Relaxed surfaces of WTa9 (Cmmm)

Miller indices refer to the conventional cell with roughly a = 14.3 Å, b = 14.3 Å, c = 5.3 Å. A slab's termination, or an adsorbate's site, needn't be the most stable one. Unless it was free, the lattice is the bulk crystal's, which may come from another functional.

A (111) slab (81 Ta and 9 W atoms), relaxed in r2SCAN+rVV10 with the first 30 atoms held:
90
Lattice="10.1153 0 0 -0.0384 11.4128 0 0 0 28.3156" pbc="T T F"
Ta 0.66 2.324 12.137
Ta 4.352 8.035 12.134
Ta 5.414 1.179 12.735
Ta 9.738 6.859 12.749
Ta 2.62 0.594 13.041
Ta 3.209 3.464 13.024
Ta 2.408 6.306 13.038
Ta 1.787 9.186 13.016
W 0 0 13.351
Ta 5.038 5.706 13.351
Ta 8.29 2.227 13.687
Ta 7.668 5.107 13.664
Ta 6.867 7.949 13.678
Ta 7.457 10.819 13.662
Ta 0.339 4.554 13.953
Ta 4.663 10.234 13.967
Ta 5.724 3.378 14.568
Ta 9.416 9.089 14.566
Ta 1.049 2.157 15.206
W 3.99 7.856 15.21
Ta 3.209 4.694 15.379
Ta 1.787 10.416 15.371
Ta 3.756 1.537 15.53
Ta 1.31 7.251 15.526
Ta 6.359 0.911 15.857
Ta 8.767 6.61 15.861
Ta 8.29 3.444 16.016
Ta 6.867 9.166 16.008
Ta 9.066 0.291 16.181
W 6.087 6.005 16.177
Ta 0.565 11.372 7.611
Ta 4.388 5.759 7.669
Ta 2.403 3.828 8.33
Ta 9.63 4.607 8.318
Ta 2.588 9.505 8.32
Ta 5.448 10.319 8.331
Ta 3.088 0.803 8.426
Ta 1.899 6.532 8.428
Ta 4.964 3.265 8.554
W 0.032 8.994 8.637
Ta 7.745 2.588 8.849
Ta 7.407 8.286 8.832
Ta 6.764 5.286 9.093
Ta 8.337 10.989 9.074
Ta 0.327 2.168 9.362
Ta 4.689 7.865 9.406
Ta 5.726 1.029 9.909
Ta 9.418 6.714 9.901
W 4.003 5.393 10.538
Ta 1.009 11.118 10.536
Ta 3.177 2.261 10.655
Ta 1.832 7.975 10.657
Ta 1.307 4.79 10.817
Ta 3.719 10.494 10.821
Ta 8.73 4.145 11.119
Ta 6.355 9.86 11.116
Ta 8.283 1.031 11.286
Ta 6.881 6.763 11.279
W 6.048 3.571 11.461
Ta 9.05 9.265 11.489
Ta 0.638 4.805 16.821
Ta 4.362 10.499 16.787
Ta 5.404 3.652 17.468
Ta 9.737 9.326 17.483
Ta 2.616 3.003 17.679
Ta 2.392 8.719 17.663
Ta 1.822 0.189 17.782
Ta 3.161 5.844 17.888
Ta 5.036 8.079 17.888
W 10.103 2.421 17.975
Ta 7.483 1.829 18.267
Ta 7.667 7.525 18.257
Ta 6.866 10.395 18.414
Ta 8.27 4.68 18.457
Ta 4.685 1.296 18.81
Ta 0.333 7.065 18.866
Ta 9.475 0.151 19.362
Ta 5.669 5.865 19.427
W 4.016 10.144 19.533
Ta 0.966 4.465 19.63
Ta 1.829 1.65 20.081
Ta 3.755 3.864 20.065
Ta 3.252 7.523 20.105
Ta 1.305 9.704 20.072
Ta 6.409 3.357 20.336
W 6.127 8.408 20.441
Ta 8.692 9.088 20.371
Ta 6.851 0.501 20.638
Ta 9.017 2.629 20.596
Ta 8.225 6.24 20.663

A (241) slab (108 Ta and 12 W atoms), relaxed in r2SCAN+rVV10 with the first 48 atoms held:
120
Lattice="11.4129 0 0 -4.1037 17.3296 0 0 0 25.9372" pbc="T T F"
Ta 1.219 12.97 10.999
Ta 2.634 0.947 11.133
W -3.015 15.587 11.149
Ta 8.346 0.833 11.287
Ta -1.037 8.623 11.418
Ta 4.132 3.374 11.523
Ta 9.225 3.797 11.485
Ta 6.826 5.223 11.649
Ta 5.867 11.342 11.645
W -0.034 5.919 11.713
Ta 5.478 0.495 11.782
Ta 4.519 6.614 11.778
Ta 2.119 8.041 11.942
Ta 7.212 8.463 11.904
Ta 0.969 3.215 12.009
Ta 2.999 11.004 12.14
Ta 8.711 10.89 12.294
W -1.157 13.58 12.278
Ta 6.022 16.197 12.428
Ta 3.938 13.69 12.672
Ta 0.18 10.514 12.777
Ta 1.469 15.102 12.919
Ta 9.057 6.512 12.966
Ta 7.097 13.253 13.019
Ta 6.695 2.387 13.143
Ta -0.862 16.485 13.081
Ta 0.911 0.539 13.243
Ta 4.735 9.129 13.195
Ta 2.199 5.127 13.384
Ta 9.854 1.951 13.489
Ta 3.666 16.774 13.734
W 3.537 2.061 13.883
Ta 5.081 4.751 13.867
Ta -0.619 4.636 14.021
Ta 0.26 7.6 14.219
Ta 1.411 12.426 14.152
Ta 6.58 7.178 14.257
Ta 9.274 9.027 14.383
W 2.414 9.722 14.448
Ta -3.098 15.146 14.379
Ta 7.926 4.299 14.517
Ta 6.967 10.418 14.513
Ta -1.753 12.267 14.638
Ta 3.416 7.018 14.744
Ta 4.567 11.844 14.676
Ta 5.447 14.808 14.874
W 5.395 0.054 15.012
Ta -0.254 14.694 15.029
Ta 8.312 8.019 7.723
Ta 5.939 9.405 7.697
Ta -0.203 1.484 7.845
Ta 3.415 10.298 7.912
Ta 8.614 11.579 7.906
Ta 4.31 14.544 8.145
Ta 0.824 11.995 8.239
Ta 7.472 14.503 8.319
Ta -0.9 9.248 8.474
Ta 1.571 14.611 8.458
W 5.979 11.864 8.73
Ta 7.87 4.678 8.857
Ta -2.444 16.982 8.868
Ta 2.718 17.302 8.93
W 8.99 2.113 8.958
Ta 3.401 7.481 8.986
Ta 4.395 1.328 9.079
Ta -1.207 13.94 9.099
Ta 1.981 2.718 9.19
Ta 5.787 16.662 9.233
Ta 4.821 4.766 9.254
Ta 0.552 7.103 9.321
Ta -0.435 4.053 9.355
Ta 6.299 7.118 9.413
W 7.871 9.802 9.715
Ta 3.527 12.4 9.694
Ta 1.526 9.902 9.902
Ta 9.12 6.701 10.027
Ta 6.605 2.712 10.198
Ta -0.991 11.314 10.19
Ta 4.689 9.404 10.274
Ta 2.279 5.319 10.402
Ta 8.096 12.742 10.39
Ta 0.121 15.894 10.379
Ta 5.776 14.102 10.496
Ta -0.278 1.254 10.69
Ta 3.221 15.43 10.716
Ta 1.137 2.604 15.233
Ta 10.563 0.207 15.441
Ta 2.663 14.384 15.468
Ta 8.016 1.543 15.624
Ta 5.661 2.868 15.707
Ta 0.108 10.331 15.736
Ta 9.167 6.291 15.829
Ta -1.859 17.061 15.801
Ta 3.33 4.328 15.936
Ta 7.19 12.934 15.954
Ta 4.701 8.984 16.082
Ta 0.885 5.735 16.25
W 5.887 5.749 16.393
Ta 10.221 3.303 16.495
Ta 7.425 8.405 16.759
Ta 1.847 8.472 16.798
Ta -2.52 10.764 16.843
Ta 2.816 11.58 16.816
Ta 3.889 16.311 16.919
Ta 3.537 1.682 17.048
Ta -1.035 8.214 17.019
Ta 0.422 12.937 16.96
Ta -2.016 14.306 17.084
W 4.806 13.512 17.192
Ta 6.976 15.662 17.234
Ta 5.947 10.944 17.296
Ta 0.752 15.954 17.295
W 7.682 3.673 17.397
Ta 3.563 6.535 17.598
Ta 0.755 1.03 17.715
Ta 6.337 1.184 17.829
Ta 1.565 3.665 17.898
Ta 9.424 1.126 18.01
Ta 4.966 3.835 18.205
Ta 2.61 14.148 18.328

A (421) slab (108 Ta and 12 W atoms), relaxed in r2SCAN+rVV10 with the first 46 atoms held:
120
Lattice="11.4129 0 0 4.0356 17.3008 0 0 0 25.9401" pbc="T T F"
Ta 4.378 9.982 10.993
Ta 7.069 15.282 11.145
Ta 8.637 12.61 11.154
Ta 12.781 15.172 11.302
Ta 6.695 5.665 11.418
Ta 1.524 0.424 11.506
W 7.842 0.833 11.485
Ta 11.164 8.367 11.635
Ta 10.218 2.239 11.657
Ta 5.689 2.95 11.724
Ta 1.161 3.661 11.79
Ta 4.25 14.833 11.812
Ta 9.854 5.476 11.941
Ta 4.683 0.234 12.03
W 3.537 5.067 11.962
Ta 2.634 8.029 12.145
Ta 8.346 7.919 12.303
Ta 6.778 10.59 12.294
Ta 11.036 13.218 12.454
Ta 13.098 10.688 12.707
Ta 5.478 7.556 12.78
Ta 4.162 12.124 12.928
Ta 8.02 3.543 12.984
Ta 9.934 10.278 13.012
W 6.483 13.5 13.093
Ta 12.324 6.157 13.202
Ta 14.446 16.723 13.174
Ta 8.805 14.877 13.259
Ta 3.453 2.144 13.406
Ta 11.282 16.312 13.48
Ta 13.343 13.783 13.732
Ta 0.585 1.781 13.884
Ta 6.189 16.41 13.892
Ta 6.297 1.671 14.041
Ta 10.49 4.224 14.245
W 5.395 4.633 14.224
Ta 4.248 9.466 14.157
Ta 7.77 6.039 14.396
Ta 8.717 12.168 14.374
Ta 3.242 6.75 14.463
Ta 10.126 7.461 14.529
Ta 9.18 1.333 14.551
W 12.502 8.867 14.701
Ta 7.407 9.276 14.68
Ta 2.236 4.035 14.769
Ta 11.599 11.829 14.884
Ta 8.813 4.898 7.68
W 11.204 6.229 7.814
Ta 2.193 7.25 7.905
Ta 8.151 8.82 7.926
Ta 9.83 15.875 7.864
Ta 12.683 11.524 8.148
Ta 4.816 9.028 8.254
Ta 9.539 11.509 8.347
Ta 6.565 6.258 8.449
Ta 4.006 11.668 8.461
Ta 11.044 8.863 8.6
Ta 8.013 14.077 8.822
Ta 9.143 1.728 8.894
Ta 12.139 16.436 8.87
Ta 2.259 4.48 8.986
Ta 6.805 10.981 9.142
W 14.371 14.287 9.103
Ta 5.264 15.652 9.076
Ta 0.835 1.755 9.234
Ta 11.216 13.674 9.237
Ta 7.703 17.095 9.194
Ta 5.121 4.103 9.3
W 6.1 1.025 9.515
Ta 10.786 4.12 9.476
Ta 9.195 6.822 9.662
Ta 13.516 9.401 9.701
Ta 4.102 6.871 9.927
Ta 7.956 3.77 10.02
Ta 6.597 8.316 10.225
Ta 14.508 17.045 10.225
Ta 12.368 6.43 10.277
Ta 3.361 2.366 10.404
W 8.95 9.718 10.374
Ta 5.502 12.908 10.41
Ta 11.259 11.1 10.512
Ta 13.799 12.441 10.738
Ta 9.974 15.577 10.698
Ta 5.887 11.745 15.019
Ta 4.319 14.353 15.088
Ta 8.608 16.939 15.269
Ta 2.986 11.414 15.489
Ta 10.591 14.555 15.458
Ta 13.128 15.897 15.644
Ta 7.902 3.318 15.849
Ta 5.559 7.355 15.752
Ta 7.473 14.074 15.792
W 4.044 17.247 15.771
Ta 2.366 1.366 15.942
Ta 9.866 9.961 15.945
Ta 12.368 5.972 16.123
Ta 4.833 2.816 16.243
Ta 6.872 0.325 16.474
Ta 11.192 2.805 16.462
W 2.817 8.655 16.691
Ta 3.811 5.54 16.836
Ta 9.62 5.47 16.751
Ta 8.181 7.791 16.859
Ta 6.658 5.229 17.028
Ta 5.239 9.914 16.969
Ta 13.17 13.316 16.955
Ta 6.182 16 17.039
Ta 7.688 11.33 17.102
W 9.984 12.686 17.071
Ta 11.152 7.948 17.277
Ta 12.237 10.535 17.296
Ta 4.937 12.875 17.387
Ta 9.38 0.759 17.538
Ta 2.302 3.501 17.642
Ta 8.992 15.318 17.728
Ta 14.817 15.508 17.841
Ta 4.133 0.679 17.91
Ta 11.78 15.525 18.034
Ta 0.837 0.798 18.231
Ta 3.115 11.099 18.339

A (120) slab (108 Ta and 12 W atoms), relaxed in r2SCAN+rVV10:
120
Lattice="5.2854 0 0 0 32.0237 0 0 0 27.5285" pbc="T T F"
Ta 0 1.034 7.504
Ta 2.643 31.858 7.732
Ta 2.643 2.534 7.859
Ta 2.643 8.165 7.938
Ta 1.377 5.495 8.068
Ta 3.908 5.495 8.068
Ta 0 15.462 8.3
Ta 1.38 10.777 8.364
Ta 3.905 10.777 8.364
Ta 2.643 13.9 8.533
Ta 0 25.495 8.526
Ta 2.643 16.588 8.749
Ta 0 30.536 8.698
Ta 2.643 19.321 8.818
W 0 20.434 8.781
W 0 3.198 8.928
Ta 2.643 21.895 9.017
Ta 0 8.088 9.183
Ta 0 13.04 9.433
Ta 2.643 24.971 9.422
W 0 17.845 9.758
Ta 0 22.818 9.836
Ta 2.643 30.277 9.823
Ta 1.278 27.644 9.967
Ta 4.007 27.644 9.967
Ta 1.325 0.92 10.155
Ta 3.961 0.92 10.155
Ta 2.643 3.851 10.327
Ta 0 5.475 10.515
Ta 2.643 6.685 10.474
Ta 2.643 9.375 10.627
Ta 0 10.569 10.783
Ta 2.643 12.23 10.828
Ta 1.331 15.156 10.999
Ta 3.955 15.156 10.999
Ta 2.643 17.797 11.195
Ta 0 25.177 11.242
Ta 1.322 20.409 11.305
Ta 3.963 20.409 11.305
W 0 30.231 11.421
Ta 2.643 23.241 11.564
Ta 0 3.024 11.722
Ta 0 7.947 11.969
Ta 2.643 26.092 12.002
W 0 12.85 12.19
Ta 2.643 28.844 12.153
Ta 0 17.708 12.411
Ta 2.643 31.531 12.357
Ta 2.643 2.365 12.645
Ta 0 22.656 12.659
W 0 27.518 12.791
Ta 0 0.468 12.976
Ta 1.314 5.283 13.083
Ta 3.972 5.283 13.083
Ta 2.643 7.908 13.065
Ta 1.334 10.529 13.342
Ta 3.952 10.529 13.342
Ta 2.643 13.49 13.519
Ta 0 15.093 13.621
Ta 2.643 16.288 13.681
Ta 2.643 18.967 13.848
Ta 0 20.162 13.908
Ta 2.643 21.765 14.01
Ta 1.334 24.726 14.187
Ta 3.952 24.726 14.187
Ta 1.314 29.972 14.446
Ta 3.972 29.972 14.446
Ta 2.643 27.347 14.464
Ta 0 2.763 14.552
W 0 7.737 14.737
Ta 2.643 0.866 14.883
Ta 0 12.599 14.869
Ta 0 17.547 15.117
Ta 2.643 3.725 15.172
W 0 22.405 15.338
Ta 2.643 6.411 15.375
Ta 2.643 9.163 15.526
Ta 0 27.309 15.56
Ta 0 0.208 15.807
Ta 2.643 12.014 15.964
W 0 5.024 16.107
Ta 1.322 14.846 16.223
Ta 3.963 14.846 16.223
Ta 0 10.078 16.287
Ta 2.643 17.458 16.333
Ta 1.331 20.099 16.53
Ta 3.955 20.099 16.53
Ta 2.643 23.025 16.701
Ta 0 24.687 16.745
Ta 2.643 25.88 16.901
Ta 0 29.781 17.014
Ta 2.643 28.57 17.055
Ta 2.643 31.405 17.202
Ta 1.325 2.311 17.373
Ta 3.961 2.311 17.373
Ta 1.278 7.611 17.561
Ta 4.007 7.611 17.561
Ta 2.643 4.978 17.706
Ta 0 12.438 17.692
W 0 17.411 17.77
Ta 2.643 10.284 18.107
Ta 0 22.215 18.096
Ta 0 27.167 18.345
Ta 2.643 13.36 18.511
W 0 0.034 18.6
W 0 14.821 18.747
Ta 2.643 15.934 18.71
Ta 0 4.719 18.831
Ta 2.643 18.667 18.78
Ta 0 9.76 19.002
Ta 2.643 21.355 18.995
Ta 0 19.794 19.228
Ta 1.38 24.479 19.164
Ta 3.905 24.479 19.164
Ta 1.377 29.76 19.461
Ta 3.908 29.76 19.461
Ta 2.643 27.09 19.59
Ta 2.643 0.698 19.67
Ta 2.643 3.397 19.797
Ta 0 2.197 20.025

A (331) slab (108 Ta and 12 W atoms), relaxed in r2SCAN+rVV10:
120
Lattice="10.1153 0 0 -0.0384 18.8079 0 0 0 25.6746" pbc="T T F"
Ta 5.543 6.54 7.723
Ta 9.457 15.939 7.715
Ta 6.295 2.972 7.805
Ta 5.981 9.226 7.841
Ta 8.645 12.213 7.793
Ta 9.136 18.594 7.836
Ta 8.31 7.415 7.921
Ta 6.724 16.885 7.974
Ta 2.573 5.84 8.084
Ta 2.335 15.312 8.115
Ta 1.636 0.689 8.163
Ta 9.012 2.67 8.241
Ta 3.36 10.069 8.172
W 6.149 12.04 8.379
Ta 4.881 14.939 8.461
W 0.072 5.53 8.573
Ta 4.288 1.829 9.064
Ta 7.53 5.093 9.102
Ta 0.695 11.313 9.1
Ta 7.554 14.497 9.106
Ta 6.854 0.357 9.211
Ta 0.996 8.221 9.199
Ta 1.762 3.248 9.312
Ta 8.27 9.701 9.257
Ta 3.236 12.653 9.311
W 3.987 17.574 9.287
Ta 4.712 4.733 9.633
Ta 0.219 14.2 9.598
Ta 3.755 7.838 9.712
Ta 1.211 17.274 9.724
Ta 9.691 1.149 10.305
Ta 6.395 7.504 10.281
Ta 5.415 10.541 10.324
Ta 8.643 16.935 10.298
Ta 6.844 2.606 10.595
Ta 8.279 11.991 10.638
Ta 2.399 0.879 10.841
Ta 9.469 4.039 10.77
Ta 1.87 5.531 10.799
Ta 2.589 10.265 10.839
Ta 5.637 13.479 10.767
Ta 3.103 14.938 10.796
Ta 9.117 7.106 10.895
W 5.947 16.516 10.88
Ta 4.994 0.506 11.412
W -0.002 9.9 11.409
Ta 0.984 12.707 11.921
Ta 7.606 0.156 12.033
W 4.027 3.298 11.962
Ta 6.928 4.838 11.974
Ta 4.417 6.353 12.031
Ta 7.508 9.545 12.041
Ta 8.201 14.237 11.991
Ta 0.556 15.765 12.037
Ta 1.848 7.787 12.233
Ta 3.102 17.194 12.255
Ta 1.313 2.904 12.528
Ta 3.713 12.301 12.531
Ta 0.249 18.617 12.527
Ta 4.701 9.178 12.556
Ta 8.764 2.536 13.146
Ta 9.79 5.631 13.147
Ta 6.325 11.947 13.144
Ta 5.337 15.07 13.118
Ta 6.936 7.054 13.42
Ta 8.19 16.461 13.442
Ta 2.471 5.285 13.642
Ta 9.483 8.483 13.638
Ta 2.531 14.703 13.634
Ta 5.621 17.895 13.644
Ta 3.149 0.602 13.7
W 6.05 2.142 13.713
Ta 1.838 10.011 13.684
Ta 9.054 11.541 13.754
Ta 5.083 4.934 14.263
W 10.04 14.348 14.266
Ta 7.678 4.561 14.833
W 4.091 7.732 14.795
Ta 7.449 13.983 14.836
Ta 0.922 17.142 14.78
Ta 0.608 1.401 14.905
Ta 6.936 9.31 14.878
Ta 4.401 10.769 14.908
Ta 8.168 18.717 14.876
Ta 1.76 12.257 15.036
Ta 3.233 2.834 15.079
Ta 0.386 4.291 15.369
Ta 1.395 7.313 15.377
Ta 4.624 13.707 15.35
Ta 3.643 16.744 15.393
Ta 5.365 0.707 16.041
Ta 8.827 6.974 15.95
Ta 6.283 16.41 15.963
Ta 9.819 10.048 16.077
Ta 8.315 2.192 16.362
W 6.051 6.674 16.388
Ta 6.802 11.595 16.363
Ta 1.768 14.547 16.418
Ta 3.223 5.084 16.463
Ta 9.043 16.027 16.475
Ta 2.547 0.347 16.573
Ta 5.789 3.611 16.611
Ta 2.485 9.751 16.569
Ta 9.343 12.936 16.574
W 9.966 18.718 17.101
Ta 5.157 9.309 17.214
W 3.89 12.208 17.295
Ta 1.065 2.77 17.433
Ta 8.441 4.751 17.511
Ta 6.679 14.179 17.503
Ta 7.704 8.936 17.559
Ta 7.465 18.408 17.59
Ta 3.314 7.363 17.7
Ta 0.903 5.654 17.839
Ta 4.057 15.022 17.834
Ta 1.729 16.833 17.754
Ta 3.782 2.468 17.869
Ta 1.393 12.035 17.882
Ta 0.581 8.309 17.96
Ta 4.495 17.709 17.952

A (110) slab (54 Ta and 6 W atoms), relaxed in r2SCAN+rVV10 with the first 36 atoms held:
60
Lattice="5.2854 0 0 0 10.1153 0 0 0 34.9384" pbc="T T F"
Ta 1.315 6.906 11.721
Ta 3.971 6.906 11.721
Ta 0 9.455 12.321
Ta 2.643 4.391 12.513
Ta 1.329 1.825 13.124
Ta 3.957 1.825 13.124
Ta 0 4.701 13.612
Ta 2.643 9.066 13.89
Ta 0 7.496 14.273
Ta 2.643 6.359 14.59
W 0 0 14.943
Ta 2.643 3.756 15.296
Ta 0 2.62 15.613
Ta 2.643 1.049 15.996
Ta 0 5.414 16.274
Ta 1.329 8.29 16.762
Ta 3.957 8.29 16.762
Ta 2.643 5.724 17.373
Ta 0 0.66 17.565
Ta 1.315 3.209 18.165
Ta 3.971 3.209 18.165
Ta 2.643 0.339 18.7
W 0 6.087 18.956
Ta 2.643 7.668 19.325
Ta 0 8.767 19.639
Ta 2.643 5.038 20.001
Ta 0 1.31 20.362
Ta 2.643 2.408 20.677
W 0 3.99 21.045
Ta 2.643 9.738 21.301
Ta 1.315 6.867 21.837
Ta 3.971 6.867 21.837
Ta 0 9.416 22.436
Ta 2.643 4.352 22.628
Ta 1.329 1.787 23.24
Ta 3.957 1.787 23.24
Ta 0 0.638 7.588
Ta 1.248 3.181 8.284
Ta 4.037 3.181 8.284
Ta 2.643 0.526 8.555
W 0 5.924 9.133
Ta 2.643 7.74 9.053
Ta 0 8.686 9.571
Ta 2.643 5.163 9.749
Ta 0 1.272 10.266
Ta 2.643 2.457 10.639
W 0 4.038 10.973
Ta 2.643 9.71 11.132
Ta 0 4.587 23.783
Ta 2.643 9.046 23.986
Ta 0 7.456 24.304
Ta 2.643 6.275 24.691
W 0 0.028 25.123
Ta 2.643 3.615 25.355
Ta 0 2.578 25.891
Ta 2.643 0.928 25.978
Ta 0 5.548 26.387
Ta 1.385 8.21 26.629
Ta 3.901 8.21 26.629
Ta 2.643 5.646 27.359

A (100) slab (54 Ta and 6 W atoms), relaxed in r2SCAN+rVV10:
60
Lattice="5.2854 0 0 0 14.2779 0 0 0 27.8594" pbc="T T F"
Ta 0 2.438 7.67
Ta 0 11.84 7.67
Ta 2.643 1.37 7.948
Ta 2.643 4.078 7.93
Ta 2.643 10.2 7.93
Ta 2.643 12.908 7.948
Ta 1.406 7.139 7.973
Ta 3.879 7.139 7.973
Ta 0 4.825 8.924
Ta 0 9.453 8.924
W 0 0 9.01
Ta 2.643 0 10.33
Ta 1.322 2.623 10.331
Ta 3.963 2.623 10.331
Ta 2.643 5.607 10.338
Ta 2.643 8.67 10.338
Ta 1.322 11.655 10.331
Ta 3.963 11.655 10.331
W 0 7.139 10.375
W 0 0 11.806
Ta 0 4.813 11.751
Ta 0 9.465 11.751
Ta 2.643 1.375 12.681
Ta 2.643 4.226 12.749
Ta 2.643 10.052 12.749
Ta 2.643 12.903 12.681
Ta 1.332 7.139 12.901
Ta 3.953 7.139 12.901
Ta 0 2.373 13.24
Ta 0 11.905 13.24
Ta 0 4.766 14.62
Ta 0 9.511 14.62
Ta 1.332 0 14.959
Ta 3.953 0 14.959
Ta 2.643 2.913 15.11
Ta 2.643 11.365 15.11
Ta 2.643 5.764 15.178
Ta 2.643 8.514 15.178
Ta 0 2.326 16.108
W 0 7.139 16.054
Ta 0 11.952 16.108
W 0 0 17.484
Ta 2.643 1.531 17.522
Ta 1.322 4.516 17.528
Ta 3.963 4.516 17.528
Ta 2.643 7.139 17.529
Ta 1.322 9.762 17.528
Ta 3.963 9.762 17.528
Ta 2.643 12.746 17.522
W 0 7.139 18.85
Ta 0 2.314 18.935
Ta 0 11.964 18.935
Ta 1.406 0 19.887
Ta 3.879 0 19.887
Ta 2.643 3.061 19.929
Ta 2.643 5.769 19.911
Ta 2.643 8.509 19.911
Ta 2.643 11.217 19.929
Ta 0 4.701 20.19
Ta 0 9.577 20.19

A (210) slab (108 Ta and 12 W atoms), relaxed in r2SCAN+rVV10:
120
Lattice="5.2854 0 0 0 31.9508 0 0 0 27.5539" pbc="T T F"
Ta 2.643 24.546 7.512
Ta 0 25.669 7.713
Ta 0 17.445 7.969
W 0 23.02 8.035
Ta 1.253 20.086 8.063
Ta 4.032 20.086 8.063
Ta 2.643 10.309 8.309
Ta 1.258 14.835 8.391
Ta 4.027 14.835 8.391
Ta 2.643 0.196 8.515
Ta 2.643 5.231 8.579
Ta 0 11.845 8.586
Ta 2.643 27.034 8.594
Ta 0 9.097 8.697
W 0 6.387 8.937
Ta 2.643 22.4 8.908
Ta 0 3.821 9.008
Ta 2.643 17.542 9.192
Ta 0 0.699 9.401
Ta 2.643 12.638 9.495
Ta 2.643 7.827 9.729
Ta 2.643 2.849 9.811
Ta 0 27.344 9.788
Ta 1.36 29.966 9.958
Ta 3.926 29.966 9.958
Ta 1.326 24.723 10.196
Ta 3.96 24.723 10.196
W 0 21.769 10.373
Ta 0 18.953 10.507
Ta 2.643 20.138 10.536
Ta 0 16.223 10.652
Ta 2.643 15.083 10.829
W 0 13.396 10.926
Ta 1.313 10.467 11
Ta 3.973 10.467 11
Ta 2.643 0.514 11.207
Ta 0 7.864 11.219
Ta 1.325 5.25 11.277
Ta 3.961 5.25 11.277
Ta 2.643 27.411 11.398
Ta 0 2.444 11.562
Ta 2.643 22.562 11.737
Ta 2.643 17.681 11.949
Ta 0 31.523 11.982
W 0 28.79 12.135
Ta 2.643 12.78 12.237
Ta 2.643 7.945 12.437
Ta 0 26.117 12.361
Ta 2.643 3.025 12.632
Ta 0 23.233 12.641
Ta 2.643 30.106 12.799
Ta 2.643 25.118 13.006
Ta 0 17.696 13.103
Ta 1.329 20.305 13.13
Ta 3.956 20.305 13.13
Ta 1.309 15.097 13.403
Ta 3.976 15.097 13.403
W 0 12.14 13.546
Ta 0 9.385 13.695
Ta 2.643 10.522 13.661
Ta 2.643 5.502 13.893
Ta 0 6.639 13.858
W 0 3.884 14.008
Ta 1.309 0.927 14.15
Ta 3.976 0.927 14.15
Ta 1.329 27.669 14.424
Ta 3.956 27.669 14.424
Ta 2.643 22.857 14.547
Ta 0 30.279 14.451
Ta 2.643 17.869 14.755
Ta 2.643 12.999 14.922
Ta 0 24.741 14.913
Ta 2.643 8.079 15.117
Ta 0 21.858 15.193
Ta 2.643 3.244 15.317
W 0 19.185 15.418
Ta 0 16.451 15.571
Ta 2.643 30.294 15.605
Ta 2.643 25.413 15.817
Ta 0 13.58 15.992
Ta 2.643 20.564 16.156
Ta 0 8.16 16.334
Ta 1.325 10.775 16.277
Ta 3.961 10.775 16.277
Ta 2.643 15.51 16.347
W 0 2.628 16.628
Ta 1.313 5.557 16.554
Ta 3.973 5.557 16.554
Ta 2.643 0.941 16.725
Ta 0 31.752 16.902
Ta 2.643 27.837 17.018
Ta 0 29.022 17.047
W 0 26.206 17.181
Ta 1.326 23.252 17.357
Ta 3.96 23.252 17.357
Ta 1.36 18.009 17.596
Ta 3.926 18.009 17.596
Ta 2.643 13.175 17.743
Ta 2.643 8.197 17.825
Ta 0 20.631 17.766
Ta 2.643 3.386 18.059
Ta 0 15.325 18.153
Ta 2.643 30.433 18.362
Ta 0 12.203 18.546
W 0 9.637 18.617
Ta 2.643 25.575 18.646
Ta 0 6.927 18.857
Ta 0 4.179 18.967
Ta 2.643 10.793 18.975
Ta 2.643 15.828 19.039
Ta 2.643 20.941 18.96
Ta 1.258 1.189 19.163
Ta 4.027 1.189 19.163
Ta 2.643 5.715 19.244
W 0 24.954 19.519
Ta 1.253 27.889 19.491
Ta 4.032 27.889 19.491
Ta 0 30.53 19.585
Ta 0 22.306 19.841
Ta 2.643 23.428 20.042
